Relaxed point defects in NbMoSi4 (P6422)

Each is one defect in a periodic cell, named by the atoms that it adds and removes. Nearby atoms may have rearranged, and its site needn't be the most stable one. Unless it was free, the lattice is the bulk crystal's, which may come from another functional.

One interstitial H atom (HMo9Nb9Si36), relaxed in r2SCAN with the lattice free:
55
Lattice="-7.057 -4.0817 -0.0057 7.0524 -4.0737 0.0016 0.0068 0.0065 13.0942" pbc="T T T"
Nb 4.704 -4.086 0
Si -2.35 -2.769 -0.003
Si 1.132 -0.692 2.144
Mo 1.177 -6.13 2.179
Si -1.225 -4.744 2.175
Si 3.477 -4.742 2.177
Si -3.484 -3.434 2.174
Si 1.224 -3.435 2.171
Si 5.926 -3.434 2.178
Mo -1.178 -2.052 2.173
Mo 3.528 -2.048 2.176
Si -3.483 -4.761 4.348
Si 1.187 -4.723 4.338
Si -5.994 -3.497 4.284
Nb -1.172 -6.131 4.36
Si -1.203 -3.426 4.356
Si 3.498 -3.413 4.36
Nb -3.527 -2.042 4.375
Nb 1.173 -2.042 4.353
Si -1.171 -0.686 4.365
H 2.09 -6.672 5.506
Si -2.341 -5.386 6.547
Mo -4.704 -4.108 6.537
Mo 0.01 -4.077 6.543
Si 2.354 -2.724 6.543
Si -0.004 -1.312 6.548
Si -0.031 -6.86 6.565
Si 2.376 -5.236 6.606
Mo 4.702 -4.076 6.553
Si -2.33 -2.79 6.554
Nb 1.187 -6.119 8.72
Si -1.196 -4.744 8.729
Si -3.493 -3.419 8.73
Si 1.213 -3.416 8.734
Si 5.914 -3.417 8.742
Nb -1.166 -2.045 8.733
Nb 3.537 -2.038 8.736
Si 1.153 -0.663 8.737
Si 3.528 -4.736 8.766
Mo -1.168 -6.121 10.909
Si -3.469 -4.734 10.907
Si 1.232 -4.735 10.908
Si -5.919 -3.43 10.907
Si -1.217 -3.432 10.911
Si 3.485 -3.421 10.92
Mo -3.518 -2.046 10.915
Mo 1.186 -2.041 10.913
Si -1.117 -0.657 10.914
Si 0.006 -6.837 13.089
Si -2.345 -5.406 13.088
Si 2.358 -5.404 13.089
Nb -4.695 -4.085 13.084
Nb 0.008 -4.084 13.091
Si 2.36 -2.759 13.09
Si 0.002 -1.33 13.083
